Relaxed surfaces of Ni7O8 (Fm-3m)

Miller indices refer to the conventional cell with roughly a = 8.2 Å. A slab's termination, or an adsorbate's site, needn't be the most stable one. Unless it was free, the lattice is the bulk crystal's, which may come from another functional.

A (331) slab (42 Ni and 48 O atoms, net moment 0.2 μB), relaxed in r2SCAN with the first 34 atoms held:
90
Lattice="5.8422 0 0 2.9211 12.7286 0 0 0 25.3299" pbc="T T F"
O 5.842 2.684 10.643
O 2.921 2.868 10.6
O 4.516 9.079 10.773
O 7.168 9.079 10.773
Ni 5.842 0.675 11.116
Ni 4.382 7.039 11.116
Ni 7.303 7.039 11.116
O 1.595 4.999 11.459
O 4.247 4.999 11.459
O 5.842 11.21 11.632
O 2.921 11.394 11.59
Ni 1.461 3.021 12.062
Ni 4.382 3.021 12.062
Ni 2.921 9.385 12.062
Ni 5.842 9.385 12.062
O 2.921 7.376 12.534
O 5.842 7.561 12.492
O 1.326 1.043 12.665
O 4.516 1.043 12.665
Ni 2.921 5.367 13.008
Ni 4.382 11.731 13.008
Ni 7.303 11.731 13.008
O 4.516 9.691 13.35
O 7.168 9.691 13.35
O 5.842 3.173 13.524
O 2.921 3.358 13.481
Ni 2.921 1.349 13.954
Ni 5.842 1.349 13.954
Ni 4.382 7.713 13.954
Ni 7.303 7.713 13.954
O 5.842 12.069 14.426
O 2.921 12.253 14.383
O 1.595 5.736 14.557
O 4.247 5.736 14.557
O 4.402 12.29 7.082
Ni 4.493 10.448 7.42
Ni 2.983 3.754 7.619
O 6.995 8.021 7.703
O 4.209 8.486 7.86
O 5.885 1.808 8.002
O 2.958 1.96 7.959
Ni 2.412 9.24 7.953
Ni 2.889 0.009 8.325
Ni 3.012 12.717 8.254
Ni 7.281 6.348 8.356
Ni 4.266 6.648 8.357
O 4.261 4.609 8.748
O 1.595 4.453 8.805
O 5.872 10.713 8.789
O 2.988 10.828 8.758
Ni 1.459 2.24 9.224
Ni 4.434 2.238 9.214
Ni 5.785 8.725 9.161
O 4.512 0.227 9.498
O 1.426 0.283 9.732
O 5.791 6.665 9.693
O 2.882 6.553 9.761
Ni 7.315 11.049 10.146
Ni 2.926 4.71 10.161
Ni 5.828 4.668 10.154
Ni 4.42 11.067 10.196
Ni 1.478 3.697 14.861
Ni 4.364 3.7 14.856
Ni 5.843 10.04 14.883
O 4.519 1.669 15.247
O 1.315 1.672 15.258
O 5.789 8.059 15.398
O 2.958 7.826 15.486
Ni 5.843 6.063 15.821
Ni 7.301 12.406 15.838
Ni 2.926 6.014 15.901
Ni 4.398 12.454 15.891
O 5.84 4.028 16.113
O 4.445 10.435 16.267
O 7.233 10.364 16.307
O 2.918 4.198 16.381
Ni 5.813 2.041 16.848
Ni 4.349 8.367 16.844
Ni 7.322 8.31 16.961
O 4.306 6.249 17.113
O 1.541 6.254 17.119
O 5.927 12.441 17.136
O 8.688 12.667 17.095
Ni 2.929 10.749 17.487
Ni 5.837 10.677 17.527
Ni 1.281 4.348 17.616
Ni 4.554 4.352 17.614
O 3.016 8.945 17.969
O 5.726 8.932 17.963
O 5.835 3.222 18.448

A (110) slab (28 Ni and 32 O atoms, net moment 0.9 μB), relaxed in r2SCAN with the first 30 atoms held:
60
Lattice="5.8422 0 0 0 8.2557 0 0 0 24.3222" pbc="T T F"
O 1.595 4.137 9.907
O 4.247 4.137 9.907
Ni 1.461 2.074 10.04
Ni 4.382 2.074 10.04
Ni 1.461 6.201 10.04
Ni 4.382 6.201 10.04
O 1.326 0.01 10.174
O 4.516 0.01 10.174
Ni 0 0.013 11.499
Ni 2.921 0.013 11.499
O 0 1.887 11.498
O 2.921 2.076 11.499
Ni 2.921 4.141 11.499
O 2.921 6.205 11.498
O 0 6.394 11.499
O 1.326 0.016 12.823
O 4.516 0.016 12.823
Ni 1.461 2.08 12.957
Ni 4.382 2.08 12.957
Ni 1.461 6.208 12.957
Ni 4.382 6.208 12.957
O 1.595 4.144 13.091
O 4.247 4.144 13.091
Ni 0 0.019 14.415
O 0 2.084 14.415
O 2.921 2.273 14.415
Ni 0 4.147 14.415
Ni 2.921 4.147 14.415
O 2.921 6.022 14.415
O 0 6.211 14.416
O 1.35 8.152 7.07
O 4.492 8.152 7.07
Ni 1.509 6.274 7.238
Ni 4.333 6.274 7.238
Ni 1.571 1.681 7.287
Ni 4.271 1.681 7.287
O 1.558 4.275 7.269
O 4.284 4.275 7.269
O 0 2.067 8.496
O 2.921 2.303 8.535
Ni 0 4.126 8.504
Ni 2.921 4.173 8.531
Ni 0 8.225 8.531
O 2.921 6.029 8.619
O 0 6.198 8.588
O 1.585 4.147 15.745
O 4.257 4.147 15.745
O 1.418 0.015 15.907
O 4.425 0.015 15.907
Ni 1.45 2.1 15.924
Ni 4.393 2.1 15.924
Ni 1.454 6.211 15.917
Ni 4.388 6.211 15.917
Ni 0 0.027 17.155
Ni 2.921 0.07 17.155
O 0 1.817 17.198
O 2.921 2.095 17.215
Ni 2.921 4.18 17.227
O 2.921 6.222 17.203
O 0 6.467 17.179

A (111) slab (21 Ni and 24 O atoms), relaxed in r2SCAN with the first 19 atoms held:
45
Lattice="5.8422 0 0 -2.9211 5.0595 0 0 0 28.1485" pbc="T T F"
O 0 3.373 11.641
O 1.595 0.921 11.749
O 4.247 0.921 11.749
O 2.921 3.218 11.749
Ni 0 1.687 12.83
Ni 2.921 1.687 12.83
Ni -1.461 4.216 12.83
Ni 1.461 4.216 12.83
O 2.921 0.155 13.91
O 1.595 2.452 13.91
O 4.247 2.452 13.91
O 0 0 14.019
Ni 1.461 0.843 15.209
Ni 4.382 0.843 15.209
Ni 2.921 3.373 15.209
O 2.921 1.687 16.399
O 0 1.531 16.508
O -1.595 4.294 16.508
O 1.595 4.294 16.508
O -1.434 2.545 7.17
O 1.434 2.545 7.17
O 0 5.029 7.17
Ni 0 3.373 8.035
Ni 1.501 0.866 8.076
Ni 4.341 0.866 8.076
Ni 2.921 3.327 8.076
O 0 1.792 9.125
O -1.369 4.163 9.125
O 1.369 4.163 9.125
O 2.921 1.687 9.354
Ni -1.452 2.535 10.451
Ni 1.452 2.535 10.451
Ni 0 5.049 10.451
Ni 0 0 17.619
Ni 2.921 0.001 17.569
Ni 1.461 2.529 17.569
Ni 4.381 2.529 17.569
O 1.414 0.816 18.711
O 4.428 0.816 18.711
O 2.921 3.427 18.711
O 0 3.373 19.046
Ni 0 1.593 19.92
Ni -1.542 4.263 19.92
Ni 1.542 4.263 19.92
O 0 0 20.936

A (111) slab (42 Ni and 48 O atoms), relaxed in r2SCAN:
90
Lattice="5.8422 0 0 0 10.119 0 0 0 28.2569" pbc="T T F"
Ni 0.117 1.689 7.27
Ni 4.355 4.414 7.322
Ni 4.288 9.2 7.298
O 5.754 0.02 8.057
O 4.55 2.653 8.158
O 1.377 2.552 8.327
O 2.941 5.031 8.285
O 5.832 4.957 8.323
O 4.285 7.661 8.347
O 2.94 10.01 8.335
O 1.527 7.657 8.398
Ni 1.475 5.932 9.246
Ni 1.471 0.802 9.366
Ni 4.371 0.828 9.411
Ni 0.028 3.391 9.358
Ni 2.891 3.39 9.358
Ni 4.355 5.932 9.395
Ni 0.036 8.419 9.362
Ni 2.888 8.416 9.373
O 5.836 1.831 10.421
O 4.518 4.116 10.44
O 2.919 1.703 10.547
O 1.312 4.129 10.452
O 2.912 6.913 10.475
O 1.597 9.221 10.465
O 4.269 9.207 10.468
O 5.84 6.738 10.581
Ni 4.384 2.533 11.747
Ni 0.005 5.067 11.743
Ni 4.384 7.6 11.747
Ni 1.458 2.524 11.751
Ni 1.456 7.585 11.752
Ni 2.93 10.114 11.754
O 0.001 3.37 12.931
O 2.92 8.435 12.946
O 1.597 0.922 13.047
O 4.251 0.924 13.048
O 2.922 3.216 13.043
O 1.328 5.978 13.049
O 4.518 5.98 13.047
O 0.002 8.281 13.054
Ni 0.002 1.687 14.128
Ni 2.924 1.687 14.128
Ni 1.461 4.217 14.127
Ni 4.384 4.218 14.126
Ni 0.001 6.746 14.128
Ni 2.924 6.746 14.128
Ni 1.461 9.275 14.129
Ni 4.384 9.274 14.131
O 2.922 0.157 15.214
O 4.251 2.449 15.209
O 1.597 2.451 15.21
O 0.002 5.212 15.203
O 1.328 7.514 15.208
O 4.518 7.512 15.21
O 0.001 0.003 15.326
O 2.92 5.057 15.311
Ni 1.458 0.849 16.506
Ni 4.384 0.84 16.51
Ni 2.93 3.378 16.503
Ni 1.456 5.907 16.505
Ni 4.384 5.892 16.51
Ni 0.005 8.425 16.513
O 2.919 1.67 17.71
O 5.84 6.754 17.676
O 5.836 1.542 17.836
O 1.597 4.271 17.792
O 4.269 4.285 17.789
O 2.912 6.579 17.782
O 1.312 9.363 17.805
O 4.518 9.376 17.817
Ni 4.371 2.545 18.846
Ni 1.471 2.571 18.891
Ni 0.036 5.073 18.895
Ni 2.888 5.076 18.884
Ni 4.355 7.56 18.862
Ni 0.028 10.101 18.899
Ni 2.891 10.102 18.899
Ni 1.475 7.56 19.011
O 1.377 0.821 19.93
O 2.94 3.482 19.922
O 1.527 5.835 19.859
O 4.285 5.831 19.91
O 5.832 8.535 19.934
O 2.941 8.461 19.972
O 4.55 0.72 20.099
O 5.754 3.353 20.2
Ni 4.355 9.078 20.935
Ni 0.117 1.684 20.987
Ni 4.288 4.292 20.959

A (331) slab (42 Ni and 48 O atoms, net moment 1.8 μB), relaxed in r2SCAN with the first 34 atoms held:
90
Lattice="5.8422 0 0 2.9211 12.7286 0 0 0 25.1992" pbc="T T F"
O 5.842 4.033 10.643
O 2.921 4.217 10.6
O 4.516 10.428 10.773
O 7.168 10.428 10.773
Ni 5.842 2.024 11.116
Ni 4.382 8.388 11.116
Ni 7.303 8.388 11.116
O 1.595 6.348 11.459
O 4.247 6.348 11.459
O 5.842 0.014 11.59
O 5.842 12.559 11.632
Ni 1.461 4.37 12.062
Ni 4.382 4.37 12.062
Ni 2.921 10.734 12.062
Ni 5.842 10.734 12.062
O 2.921 8.725 12.534
O 5.842 8.91 12.492
O 1.326 2.392 12.665
O 4.516 2.392 12.665
Ni 1.461 0.352 13.008
Ni 4.382 0.352 13.008
Ni 2.921 6.716 13.008
O 4.516 11.04 13.35
O 7.168 11.04 13.35
O 5.842 4.523 13.524
O 2.921 4.707 13.481
Ni 2.921 2.698 13.954
Ni 5.842 2.698 13.954
Ni 4.382 9.063 13.954
Ni 7.303 9.063 13.954
O 2.921 0.689 14.426
O 5.842 0.874 14.383
O 4.247 7.085 14.557
O 7.437 7.085 14.557
O 1.366 0.704 7.122
O 4.476 0.704 7.122
Ni 4.31 11.573 7.544
Ni 7.374 11.573 7.544
Ni 2.921 5.102 7.639
O 4.499 9.72 7.788
O 7.185 9.72 7.788
O 2.921 3.303 7.945
O 5.842 3.088 8.011
Ni 2.921 1.299 8.093
Ni 5.842 1.243 8.273
Ni 4.288 8.004 8.357
Ni 7.397 8.004 8.357
O 1.611 5.948 8.772
O 4.231 5.948 8.772
O 5.842 12.025 8.805
O 2.921 12.154 8.839
Ni 1.439 3.544 9.209
Ni 4.403 3.544 9.209
Ni 5.842 10.055 9.194
O 1.335 1.584 9.61
O 4.507 1.584 9.61
O 5.842 8.009 9.672
O 2.921 7.914 9.797
Ni 5.842 6.025 10.108
Ni 2.921 6.079 10.157
Ni 4.395 12.408 10.203
Ni 7.289 12.408 10.203
Ni 1.461 5.032 14.901
Ni 4.381 5.032 14.901
Ni 5.842 11.399 14.875
O 1.332 3.032 15.245
O 4.511 3.032 15.245
O 2.921 9.348 15.418
O 5.842 9.42 15.374
Ni 5.842 7.468 15.773
Ni 1.49 1.018 15.87
Ni 4.352 1.018 15.87
Ni 2.921 7.44 15.857
O 4.456 11.752 16.303
O 7.229 11.752 16.303
O 2.921 5.297 16.395
O 5.842 5.054 16.682
Ni 5.842 3.107 16.773
Ni 4.345 9.757 16.866
Ni 7.34 9.757 16.866
O 4.339 7.713 17.097
O 7.346 7.713 17.097
O 2.921 1.07 17.212
O 5.842 1.272 17.163
Ni 1.492 5.931 17.508
Ni 4.351 5.931 17.508
Ni 2.921 12.096 17.509
Ni 5.842 12.039 17.558
O 2.921 10.298 17.994
O 5.842 10.265 17.96

A (110) slab (28 Ni and 32 O atoms), relaxed in r2SCAN:
60
Lattice="5.8422 0 0 0 8.2557 0 0 0 25.6462" pbc="T T F"
O 1.373 0.081 7.15
Ni 1.41 1.92 7.233
Ni 4.406 6.339 7.244
O 4.471 8.18 7.156
Ni 0.002 0.003 8.41
Ni 2.925 0.037 8.37
O 2.853 2.197 8.449
O 2.992 6.003 8.436
O 0.016 1.894 8.516
O 5.827 6.371 8.506
Ni 2.915 4.113 8.572
O 4.5 0.016 9.761
Ni 1.465 6.208 9.842
O 1.346 8.244 9.762
Ni 1.452 2.046 9.942
Ni 4.381 2.058 9.852
Ni 4.392 6.211 9.934
O 1.579 4.149 10.054
O 4.266 4.113 10.058
Ni 0.002 0.007 11.338
O 5.826 2.072 11.374
O 2.922 2.262 11.368
Ni 0 4.134 11.38
Ni 2.922 4.135 11.379
O 2.923 6.008 11.363
O 0.019 6.196 11.37
O 1.596 4.142 12.694
O 4.247 4.136 12.695
Ni 1.453 2.078 12.83
Ni 4.374 2.069 12.816
Ni 1.47 6.205 12.816
Ni 4.391 6.198 12.83
O 1.326 0.011 12.951
O 4.517 0.006 12.952
Ni 0.001 0.012 14.267
Ni 2.921 0.013 14.266
O 0.001 1.885 14.278
O 2.905 2.075 14.272
Ni 2.923 4.14 14.308
O 2.94 6.207 14.276
O 0.002 6.395 14.283
O 1.345 0.035 15.589
O 4.5 8.254 15.592
Ni 4.373 2.101 15.704
Ni 1.471 6.192 15.712
Ni 1.46 2.089 15.794
Ni 4.386 6.195 15.804
O 1.579 4.132 15.885
O 4.267 4.158 15.884
Ni 5.836 0.035 17.075
O 2.937 2.253 17.131
O 2.906 6.032 17.141
O 5.775 1.95 17.197
Ni 2.923 4.145 17.236
O 0.071 6.4 17.211
Ni 0.004 4.111 17.276
Ni 4.331 2.227 18.413
Ni 1.485 6.064 18.402
O 4.294 4.067 18.497
O 1.55 4.223 18.49
